Relaxed crystal structures

CaFeO2 (I41/amd), relaxed in HSE06:
{"group": "I4_1/amd", "origin": 1, "cell": {"a": 4.696, "c": 8.678}, "sites": [["Fe", "4a", 0, 0, 0], ["Ca", "4b", 0, 0, 0.5], ["O", "8e", 0, 0, 0.2311]]}
